Relaxed structures: Zn0.4375Cd0.5625Se/Zn0.25Mg0.75Te on GaSb(001)

Each layer is strained to the substrate's lattice, and an alloy is one quasirandom cell.

Bulk Zn0.4375Cd0.5625Se, strained in its (001) plane (9 Cd, 16 Se and 7 Zn atoms), relaxed in r2SCAN+rVV10:
32
Lattice="8.6394 0 0 0 8.6394 0 0 0 11.227" pbc="T T T"
Zn 0.04 0.039 0.624
Cd 4.275 0.041 0.644
Zn 0.036 4.28 0.644
Cd 4.272 4.268 0.649
Se 6.596 8.637 1.931
Se 6.597 4.317 1.971
Se 2.04 0.121 2.064
Se 2.03 4.199 2.103
Zn 2.099 2.141 3.476
Cd 6.544 2.138 3.481
Cd 2.098 6.498 3.47
Cd 6.547 6.497 3.476
Se 4.202 2.153 4.774
Se 0.125 2.038 4.949
Se 4.322 6.483 4.909
Se 0.003 6.597 5.08
Zn 0.039 0.038 6.404
Cd 4.273 0.045 6.39
Cd 0.04 4.276 6.368
Cd 4.27 4.272 6.368
Se 6.594 0.13 7.731
Se 6.484 4.21 7.818
Se 2.039 0.001 7.86
Se 2.145 4.321 7.943
Zn 6.543 2.15 9.145
Zn 2.1 2.146 9.153
Zn 2.103 6.495 9.166
Cd 6.554 6.512 9.157
Se 4.321 2.146 10.299
Se 4.209 6.483 10.427
Se 0.003 2.164 10.516
Se 0.13 6.476 10.641

Bulk Zn0.25Mg0.75Te, strained in its (001) plane (12 Mg, 16 Te and 4 Zn atoms), relaxed in r2SCAN+rVV10:
32
Lattice="8.6394 0 0 0 8.6394 0 0 0 13.3397" pbc="T T T"
Mg 4.263 0.009 0.85
Zn 0.055 0.028 0.863
Mg 0.048 4.317 0.871
Mg 4.261 4.305 0.853
Te 6.546 0.01 2.391
Te 6.469 4.312 2.476
Te 2.092 8.631 2.577
Te 2.158 4.305 2.652
Mg 6.503 2.136 4.135
Zn 2.152 6.483 4.148
Mg 6.505 6.503 4.131
Zn 2.151 2.128 4.156
Te 4.257 2.151 5.742
Te 4.251 6.486 5.749
Te 0.071 2.156 5.768
Te 0.079 6.479 5.776
Mg 0.046 0.004 7.483
Mg 4.262 0.005 7.471
Mg 0.041 4.315 7.484
Mg 4.263 4.316 7.477
Te 6.477 4.321 9.146
Te 6.473 8.634 9.12
Te 2.154 0.08 9.25
Te 2.144 4.254 9.271
Mg 6.507 2.141 10.853
Zn 2.149 2.154 10.884
Mg 2.132 6.504 10.869
Mg 6.505 6.497 10.858
Te 0.081 2.1 12.539
Te 4.254 2.157 12.455
Te 4.314 6.474 12.521
Te 0.008 6.558 12.613

A superlattice of the two layers (14 Cd, 17 Mg, 24 Se, 24 Te and 17 Zn atoms), relaxed in r2SCAN:
96
Lattice="8.6394 0 0 0 8.6394 0 0 0 36.8277" pbc="T T T"
Zn 0.046 0.023 0.569
Cd 4.268 0.016 0.583
Zn 0.037 4.293 0.598
Cd 4.259 4.294 0.609
Se 6.593 4.315 1.944
Se 6.593 8.637 1.896
Se 2.041 0.095 2.037
Se 2.023 4.208 2.086
Zn 2.095 2.126 3.445
Cd 6.541 2.133 3.459
Cd 2.094 6.494 3.478
Cd 6.546 6.499 3.454
Se 4.195 2.148 4.76
Se 0.123 2.03 4.935
Se 4.325 6.478 4.908
Se 8.632 6.594 5.082
Zn 0.035 0.037 6.411
Cd 4.262 0.043 6.386
Cd 0.034 4.266 6.364
Cd 4.26 4.264 6.365
Se 6.585 0.126 7.736
Se 6.477 4.205 7.825
Se 2.035 0 7.873
Se 2.138 4.319 7.954
Zn 2.099 2.145 9.176
Zn 6.541 2.146 9.152
Zn 2.101 6.492 9.189
Cd 6.547 6.508 9.167
Se 4.323 2.138 10.325
Se 8.634 2.159 10.536
Se 4.207 6.487 10.46
Se 0.12 6.478 10.667
Zn 0.031 0.041 11.887
Cd 4.282 0.044 11.918
Zn 0.028 4.275 11.895
Cd 4.284 4.263 11.899
Se 6.6 0.004 13.226
Se 6.599 4.313 13.246
Se 2.034 0.138 13.328
Se 2.032 4.186 13.344
Cd 2.094 6.492 14.687
Cd 6.559 2.145 14.784
Zn 2.093 2.151 14.758
Cd 6.568 6.492 14.767
Se 4.196 2.161 16.086
Se 4.302 6.476 16.164
Se 0.139 2.088 16.277
Se 0.045 6.561 16.359
Mg 4.264 0.016 17.52
Mg 4.253 4.301 17.532
Mg 0.061 4.308 17.621
Zn 0.081 0.025 17.7
Te 6.514 0.016 19.118
Te 6.451 4.315 19.17
Te 2.15 0 19.33
Te 2.182 4.323 19.372
Mg 6.481 2.154 20.84
Mg 6.482 6.495 20.835
Zn 2.159 2.157 20.872
Zn 2.158 6.485 20.882
Te 0.06 2.16 22.466
Te 4.26 2.157 22.469
Te 0.062 6.478 22.485
Te 4.258 6.483 22.487
Mg 0.047 0.012 24.182
Mg 4.278 0.012 24.187
Mg 0.04 4.306 24.19
Mg 4.275 4.307 24.2
Te 6.484 8.633 25.831
Te 2.162 0.071 25.949
Te 6.486 4.322 25.859
Te 2.148 4.25 25.972
Mg 6.496 2.141 27.549
Zn 2.155 2.149 27.581
Mg 2.158 6.494 27.57
Mg 6.5 6.493 27.562
Te 0.077 2.095 29.217
Te 4.255 2.159 29.171
Te 4.322 6.475 29.242
Te 0.017 6.556 29.288
Zn 0.067 0.024 30.876
Mg 4.271 0.013 30.906
Mg 0.036 4.31 30.867
Mg 4.252 4.301 30.913
Te 6.572 0.008 32.425
Te 6.486 4.326 32.499
Te 2.075 8.635 32.612
Te 2.116 4.325 32.672
Mg 6.548 2.147 34.14
Zn 2.091 2.15 34.168
Zn 2.099 6.489 34.199
Mg 6.563 6.503 34.163
Te 4.257 2.156 35.641
Te 4.262 6.475 35.681
Te 0.062 2.164 35.859
Te 0.082 6.473 35.907
